Relaxed structures: Pt(111) on Ti-ended PbTiO3(100) (tetragonal perovskite structure)

The metal film is strained to fit the substrate, and the learned potential PET-MAD placed it. DFT then relaxed the substrate's upper half and the film's two nearest planes, with the rest of the film rigid.

The strained film alone (40 Pt atoms), relaxed in r2SCAN+rVV10:
40
Lattice="3.8744 4.215 0 -7.7487 8.43 0 0 0 30.0471" pbc="T T F"
Pt 0.871 1.646 17.591
Pt -1.841 2.067 17.592
Pt 2.808 3.754 17.592
Pt 0.097 4.174 17.594
Pt -2.623 4.597 17.602
Pt -0.687 6.705 17.603
Pt -3.383 7.128 17.597
Pt -6.101 7.549 17.593
Pt -1.451 9.238 17.597
Pt -4.162 9.657 17.592
Pt -0.709 1.032 19.895
Pt 1.228 3.139 19.895
Pt -1.484 3.559 19.896
Pt 0.453 5.667 19.896
Pt -2.255 6.093 19.902
Pt -4.966 6.516 19.892
Pt -0.318 8.201 19.903
Pt -3.029 8.623 19.891
Pt -5.744 9.043 19.895
Pt -3.807 11.15 19.895
Pt -0.36 2.533 22.167
Pt 1.578 4.64 22.167
Pt -1.134 5.062 22.167
Pt -3.847 5.483 22.167
Pt 0.803 7.169 22.167
Pt -1.909 7.591 22.167
Pt -4.621 8.012 22.167
Pt -7.333 8.434 22.167
Pt -2.684 10.12 22.167
Pt -5.396 10.541 22.167
Pt 0.803 1.549 24.434
Pt 2.74 3.657 24.434
Pt 0.028 4.078 24.434
Pt -2.684 4.5 24.434
Pt 1.965 6.186 24.434
Pt -0.747 6.607 24.434
Pt -3.459 7.029 24.434
Pt -6.171 7.45 24.434
Pt -1.522 9.136 24.434
Pt -4.234 9.558 24.434

The substrate's slab alone (36 O, 12 Pb and 12 Ti atoms), relaxed in r2SCAN+rVV10:
60
Lattice="3.8744 4.215 0 -7.7487 8.43 0 0 0 30.0471" pbc="T T F"
O -1.937 2.619 5.501
O 1.937 2.619 5.501
Pb -0.003 3.999 5.5
O -5.811 6.834 5.501
O -1.937 6.834 5.501
Pb -3.878 8.214 5.5
Pb -0.003 8.214 5.5
Pb -3.878 12.429 5.5
Ti -1.937 2.232 7.343
Ti 1.937 2.232 7.343
O -1.935 4.669 7.339
O 1.939 4.669 7.339
Ti -5.812 6.447 7.343
Ti -1.937 6.447 7.343
O -5.81 8.884 7.339
O -1.935 8.884 7.339
O 0 2.63 7.377
O -3.874 6.845 7.377
O 0 6.845 7.377
O -3.874 11.06 7.377
O -1.937 2.609 9.332
O 1.937 2.609 9.332
Pb 0 4.192 9.332
O -5.812 6.824 9.332
O -1.937 6.824 9.332
Pb -3.874 8.407 9.332
Pb 0 8.407 9.332
Pb -3.874 12.622 9.332
Ti -1.937 2.258 11.228
Ti 1.937 2.258 11.228
Ti -5.811 6.473 11.228
Ti -1.937 6.473 11.228
O 0 2.618 11.263
O -1.937 4.713 11.259
O 1.937 4.713 11.259
O -3.874 6.833 11.263
O 0 6.833 11.263
O -5.811 8.928 11.259
O -1.937 8.928 11.259
O -3.874 11.048 11.263
O -1.937 2.588 13.215
O 1.937 2.588 13.215
O -5.812 6.803 13.215
O -1.937 6.803 13.215
Pb 0 0.067 13.357
Pb -3.874 4.282 13.357
Pb 0 4.282 13.357
Pb -3.874 8.497 13.357
Ti -1.937 2.282 15.017
Ti 1.937 2.282 15.017
Ti -5.811 6.497 15.017
Ti -1.937 6.497 15.017
O -1.937 4.741 15.07
O 1.937 4.741 15.07
O -5.812 8.956 15.07
O -1.937 8.956 15.07
O 0 2.599 15.217
O -3.874 6.814 15.217
O 0 6.814 15.217
O -3.874 11.029 15.217

The strained film alone (40 Pt atoms), relaxed in r2SCAN+rVV10:
40
Lattice="3.8744 4.215 0 -7.7487 8.43 0 0 0 30.0471" pbc="T T F"
Pt 0.617 1.508 17.499
Pt 2.554 3.615 17.499
Pt -0.158 4.037 17.499
Pt -2.87 4.458 17.499
Pt 1.779 6.144 17.499
Pt -0.933 6.566 17.499
Pt -3.645 6.987 17.499
Pt -6.357 7.409 17.499
Pt -1.708 9.095 17.499
Pt -4.42 9.516 17.499
Pt 1.051 3.029 19.786
Pt -1.661 3.45 19.786
Pt 2.989 5.136 19.786
Pt 0.276 5.558 19.786
Pt -2.436 5.979 19.786
Pt -5.148 6.401 19.786
Pt -0.498 8.087 19.786
Pt -3.21 8.508 19.786
Pt -5.923 8.93 19.786
Pt -3.985 11.037 19.786
Pt -0.471 2.449 22.052
Pt 1.466 4.556 22.052
Pt -1.246 4.978 22.052
Pt -3.958 5.399 22.052
Pt 0.691 7.085 22.052
Pt -2.021 7.507 22.052
Pt -4.733 7.928 22.052
Pt -7.445 8.35 22.052
Pt -2.796 10.036 22.052
Pt -5.508 10.457 22.052
Pt 0.691 1.465 24.318
Pt 2.628 3.573 24.318
Pt -0.084 3.994 24.318
Pt -2.796 4.416 24.318
Pt 1.853 6.102 24.318
Pt -0.859 6.523 24.318
Pt -3.571 6.945 24.318
Pt -6.283 7.366 24.318
Pt -1.634 9.052 24.318
Pt -4.346 9.474 24.318
